Relaxed structures: Fd-3m Ca2Ta2O7(110) on I41/amd TiO2(101)

1 cell of Ca2Ta2O7(110) on 4 of TiO2(101), with [1-10] along [010]; the film is strained by +2.8% and −1.6% in the plane and +0.0% along its normal. The learned potential PET-MAD placed the film on the substrate, for up to three pairs of terminations. DFT then relaxed up to 6 Å on each side of the interface, with the rest of the substrate held and the rest of the film rigid, and the same atoms of each slab alone.

The interface (20 Ca, 166 O, 20 Ta and 48 Ti atoms), relaxed in r2SCAN+rVV10:
254
Lattice="-7.5706 0 0 0 -10.2416 0 0 0 53.76" pbc="T T F"
O -3.79 -9.292 6.751
O -0.004 -9.292 6.751
O -5.682 -4.171 6.751
O -1.897 -4.171 6.751
O -5.68 -7.179 7.384
O -1.895 -7.179 7.384
O -3.788 -2.058 7.384
O -0.002 -2.058 7.384
Ti -3.789 -7.681 7.605
Ti -0.004 -7.681 7.605
Ti -5.682 -2.56 7.605
Ti -1.896 -2.56 7.605
O -3.788 -5.726 8.155
O -0.003 -5.726 8.155
Ti -5.687 -5.349 8.173
Ti -1.901 -5.349 8.173
O -5.681 -0.605 8.155
O -1.896 -0.605 8.155
Ti -3.794 -0.228 8.173
Ti -0.009 -0.228 8.173
O -3.787 -8.616 9.114
O -0.002 -8.616 9.114
O -5.68 -3.495 9.114
O -1.895 -3.495 9.114
O -5.679 -5.74 10.212
O -1.894 -5.74 10.212
O -3.787 -0.619 10.212
O -0.001 -0.619 10.212
Ti -7.567 -9.104 11.009
Ti -3.781 -9.104 11.009
Ti -5.674 -3.983 11.009
Ti -1.889 -3.983 11.009
O -5.678 -8.701 11.135
O -1.893 -8.701 11.135
O -3.785 -3.581 11.135
O 0 -3.581 11.135
O -3.785 -7.223 11.691
O 0 -7.223 11.691
O -5.678 -2.102 11.691
O -1.893 -2.102 11.691
Ti -5.678 -6.856 11.836
Ti -1.893 -6.856 11.836
Ti -3.785 -1.735 11.836
Ti 0 -1.735 11.836
O -3.785 -10.133 12.57
O 0 -10.133 12.57
O -5.678 -5.012 12.57
O -1.893 -5.012 12.57
O -5.678 -7.189 13.741
O -1.893 -7.189 13.741
O -3.785 -2.068 13.741
O 0 -2.068 13.741
Ti -5.678 -5.345 14.474
Ti -1.893 -5.345 14.474
Ti -3.785 -0.224 14.474
Ti 0 -0.224 14.474
O -5.678 -10.099 14.62
O -1.893 -10.099 14.62
O -3.785 -4.978 14.62
O 0 -4.978 14.62
O -3.785 -8.622 15.208
O 0 -8.622 15.208
O -5.678 -3.501 15.208
O -1.893 -3.501 15.208
Ti -5.678 -8.255 15.354
Ti -1.893 -8.255 15.354
Ti -3.785 -3.134 15.354
Ti 0 -3.134 15.354
O -5.678 -6.411 16.087
O -1.893 -6.411 16.087
O -3.785 -1.291 16.087
O 0 -1.291 16.087
O -5.678 -8.588 17.258
O -1.893 -8.588 17.258
O -3.785 -3.467 17.258
O 0 -3.467 17.258
Ti -5.678 -6.744 17.992
Ti -1.893 -6.744 17.992
Ti -3.785 -1.623 17.992
Ti 0 -1.623 17.992
O -3.785 -6.377 18.138
O 0 -6.377 18.138
O -5.678 -1.256 18.138
O -1.893 -1.256 18.138
O -3.785 -10.021 18.725
O 0 -10.021 18.725
O -5.678 -4.9 18.725
O -1.893 -4.9 18.725
Ti -5.678 -9.654 18.871
Ti -1.893 -9.654 18.871
Ti -3.785 -4.533 18.871
Ti 0 -4.533 18.871
O -5.678 -7.81 19.604
O -1.893 -7.81 19.604
O -3.785 -2.69 19.604
O 0 -2.69 19.604
O -5.678 -9.987 20.776
O -1.893 -9.987 20.776
O -3.785 -4.866 20.776
O 0 -4.866 20.776
Ti -5.678 -8.143 21.509
Ti -1.893 -8.143 21.509
Ti -3.785 -3.022 21.509
Ti 0 -3.022 21.509
O -5.677 -2.655 21.619
O -1.892 -2.652 21.63
O -7.566 -7.777 21.666
O -3.787 -7.776 21.665
O -1.891 -6.307 22.246
O -7.568 -1.174 22.212
O -3.786 -1.175 22.212
O -5.677 -6.32 22.312
Ti -5.675 -0.836 22.286
Ti -1.89 -0.802 22.302
Ti -3.781 -5.895 22.45
Ti -0.005 -5.894 22.45
O -5.672 -9.26 23.069
O -1.889 -9.25 23.104
O -7.56 -4.084 23.145
O -3.793 -4.084 23.145
O -5.681 -1.208 24.225
O -1.895 -1.21 24.211
O -3.701 -6.269 24.355
O -0.081 -6.269 24.356
Ti -5.696 -9.402 24.921
Ti -1.908 -9.529 25.033
O -3.76 -9.133 25.079
O -0.019 -9.134 25.077
Ti -3.772 -4.509 25.185
Ti -0.008 -4.509 25.186
O -5.676 -4.01 25.235
O -1.89 -4.044 25.25
O -5.676 -7.649 25.633
Ti -5.676 -2.108 25.734
Ti -1.891 -2.109 25.737
O -7.557 -2.562 25.993
O -3.795 -2.563 25.992
Ti -7.562 -7.291 26.082
Ti -3.789 -7.292 26.082
O -1.89 -7.849 26.167
O -1.892 -0.466 26.552
O -5.673 -0.275 26.552
O -3.774 -5.573 26.707
O -0.006 -5.573 26.708
O -7.139 -8.143 27.782
O -4.209 -8.139 27.782
Ta -5.672 -9.376 28.218
Ca -1.884 -9.414 28.428
O -7.157 -0.414 28.745
O -4.183 -0.411 28.745
Ca -3.74 -6.631 29.899
Ca -0.034 -6.627 29.902
O -1.888 -5.045 30.048
O -1.884 -1.14 29.972
O -5.672 -8.809 30.08
O -1.885 -8.059 30.115
O -5.668 -2.208 30.198
O -5.671 -5.743 30.312
Ta -7.496 -1.459 30.298
Ta -3.844 -1.457 30.297
O -3.345 -2.962 31.388
O -0.422 -2.967 31.385
Ta -1.886 -4.275 31.699
O -7.204 -0.28 31.658
O -4.136 -0.277 31.657
Ca -5.659 -4.198 31.846
Ta -5.669 -9.089 32
Ca -1.872 -9.113 32.081
O -7.141 -7.97 32.349
O -4.201 -7.967 32.349
O -3.346 -5.429 32.352
O -0.431 -5.435 32.353
O -5.67 -2.843 33.745
O -5.669 -9.925 33.76
O -1.88 -7.361 33.791
Ta -7.523 -6.61 33.792
Ta -3.725 -6.639 33.794
O -5.662 -6.011 33.787
O -1.884 -3.469 33.762
Ca -3.729 -1.652 33.831
Ca -0.04 -1.654 33.833
O -1.884 -0.315 33.795
O -7.122 -7.947 35.185
O -4.216 -7.95 35.183
O -3.337 -5.38 35.186
O -0.433 -5.38 35.181
Ta -5.67 -9.225 35.6
Ca -1.884 -9.225 35.601
Ca -5.669 -4.105 35.601
Ta -1.885 -4.103 35.6
O -3.336 -2.827 36.016
O -0.431 -2.828 36.018
O -7.123 -0.26 36.016
O -4.216 -0.258 36.018
O -5.67 -8.529 37.441
O -1.884 -7.929 37.442
Ca -7.564 -6.663 37.44
Ca -3.775 -6.664 37.443
O -5.669 -5.401 37.442
O -1.884 -4.799 37.441
O -5.669 -2.217 37.441
Ta -7.561 -1.543 37.441
Ta -3.776 -1.543 37.441
O -1.883 -0.869 37.441
O -3.336 -2.827 38.866
O -0.431 -2.829 38.864
O -7.122 -0.26 38.867
O -4.218 -0.259 38.862
Ta -5.67 -9.224 39.281
Ca -1.884 -9.226 39.282
Ca -5.67 -4.104 39.281
Ta -1.884 -4.104 39.281
O -7.122 -7.947 39.697
O -4.217 -7.949 39.699
O -3.337 -5.38 39.697
O -0.431 -5.379 39.699
O -5.669 -9.92 41.121
O -1.884 -7.338 41.122
Ta -7.562 -6.664 41.121
Ta -3.776 -6.664 41.122
O -5.669 -5.99 41.122
O -1.884 -3.409 41.121
O -5.669 -2.808 41.123
Ca -7.56 -1.543 41.123
Ca -3.779 -1.543 41.12
O -1.883 -0.28 41.122
O -7.157 -8 42.546
O -4.181 -8 42.545
O -3.351 -5.418 42.523
O -0.419 -5.42 42.521
Ca -1.884 -9.124 42.84
Ta -5.669 -9.124 42.871
Ca -5.667 -4.174 43.046
Ta -1.884 -4.244 43.178
O -7.175 -0.264 43.318
O -4.165 -0.265 43.318
O -3.323 -2.95 43.62
O -0.444 -2.949 43.615
O -5.669 -5.717 44.592
O -5.67 -2.221 44.705
Ta -7.483 -1.44 44.714
Ta -3.856 -1.441 44.715
O -5.669 -8.671 44.753
O -1.884 -8.092 44.79
O -1.884 -5.106 44.793
Ca -3.743 -6.667 44.921
Ca -0.027 -6.663 44.916
O -1.884 -1.083 45.025
O -7.076 -0.516 46.312
O -4.26 -0.515 46.313
Ca -1.882 -9.293 46.517
Ta -5.669 -9.148 46.561
O -7.175 -8.196 47.025
O -4.168 -8.193 47.028

The strained slab of Fd-3m Ca2Ta2O7(110) alone (20 Ca, 70 O and 20 Ta atoms), relaxed in r2SCAN+rVV10:
110
Lattice="-7.5706 0 0 0 -10.2416 0 0 0 33.6" pbc="T T F"
O -7.172 -8.2 7.237
O -4.169 -8.195 7.236
Ca -1.871 -9.313 7.725
Ta -5.668 -9.158 7.694
O -7.068 -0.517 7.929
O -4.268 -0.513 7.929
O -1.88 -1.094 9.2
Ca -7.566 -6.723 9.319
Ca -3.774 -6.732 9.318
O -1.887 -5.143 9.38
O -5.668 -8.666 9.497
O -1.88 -8.136 9.462
O -5.664 -2.221 9.546
Ta -7.479 -1.45 9.521
Ta -3.849 -1.443 9.521
O -5.668 -5.725 9.619
O -3.317 -2.966 10.604
O -0.448 -2.972 10.598
O -7.188 -0.273 10.908
O -4.142 -0.269 10.908
Ta -1.884 -4.279 10.977
Ca -5.648 -4.173 11.13
Ca -1.864 -9.155 11.426
Ta -5.665 -9.143 11.391
O -7.132 -7.998 11.719
O -4.202 -7.995 11.716
O -3.351 -5.423 11.68
O -0.424 -5.429 11.681
O -5.666 -9.989 13.109
O -1.875 -7.361 13.119
Ta -7.5 -6.591 13.12
Ta -3.7 -6.637 13.122
O -5.655 -6.01 13.122
O -1.882 -3.472 13.082
O -5.667 -2.853 13.063
Ca -3.716 -1.685 13.144
Ca -0.047 -1.687 13.146
O -1.881 -0.337 13.132
O -7.119 -7.945 14.52
O -4.214 -7.947 14.518
O -3.335 -5.378 14.521
O -0.43 -5.377 14.516
Ta -5.667 -9.222 14.935
Ca -1.882 -9.222 14.935
Ca -5.667 -4.102 14.936
Ta -1.882 -4.1 14.935
O -3.334 -2.824 15.351
O -0.429 -2.825 15.353
O -7.12 -0.257 15.351
O -4.214 -0.256 15.353
O -5.667 -8.527 16.775
O -1.881 -7.926 16.777
Ca -7.562 -6.661 16.774
Ca -3.772 -6.661 16.777
O -5.666 -5.399 16.776
O -1.881 -4.797 16.775
O -5.667 -2.215 16.776
Ta -7.559 -1.541 16.776
Ta -3.774 -1.541 16.775
O -1.881 -0.867 16.776
O -3.334 -2.824 18.2
O -0.429 -2.826 18.198
O -7.12 -0.257 18.202
O -4.215 -0.256 18.197
Ta -5.668 -9.221 18.615
Ca -1.881 -9.223 18.616
Ca -5.667 -4.102 18.616
Ta -1.882 -4.101 18.616
O -7.119 -7.945 19.031
O -4.214 -7.946 19.033
O -3.335 -5.378 19.032
O -0.429 -5.377 19.033
O -5.667 -9.918 20.456
O -1.881 -7.335 20.456
Ta -7.559 -6.662 20.456
Ta -3.774 -6.662 20.457
O -5.667 -5.988 20.457
O -1.882 -3.406 20.456
O -5.667 -2.805 20.457
Ca -7.557 -1.54 20.458
Ca -3.776 -1.54 20.455
O -1.881 -0.278 20.457
O -7.155 -7.997 21.881
O -4.179 -7.997 21.88
O -3.349 -5.416 21.858
O -0.417 -5.417 21.856
Ta -5.667 -9.121 22.205
Ca -1.882 -9.122 22.175
Ca -5.664 -4.171 22.381
Ta -1.881 -4.242 22.512
O -7.172 -0.262 22.652
O -4.162 -0.263 22.653
O -3.32 -2.947 22.955
O -0.441 -2.947 22.95
O -5.666 -5.714 23.927
O -5.667 -2.218 24.04
Ta -7.481 -1.437 24.048
Ta -3.854 -1.438 24.049
O -5.667 -8.668 24.087
O -1.882 -8.089 24.125
O -1.882 -5.104 24.128
Ca -3.741 -6.664 24.256
Ca -0.025 -6.661 24.25
O -1.881 -1.081 24.359
O -7.074 -0.514 25.646
O -4.258 -0.512 25.647
Ca -1.879 -9.291 25.851
Ta -5.667 -9.145 25.895
O -7.172 -8.194 26.36
O -4.165 -8.19 26.363
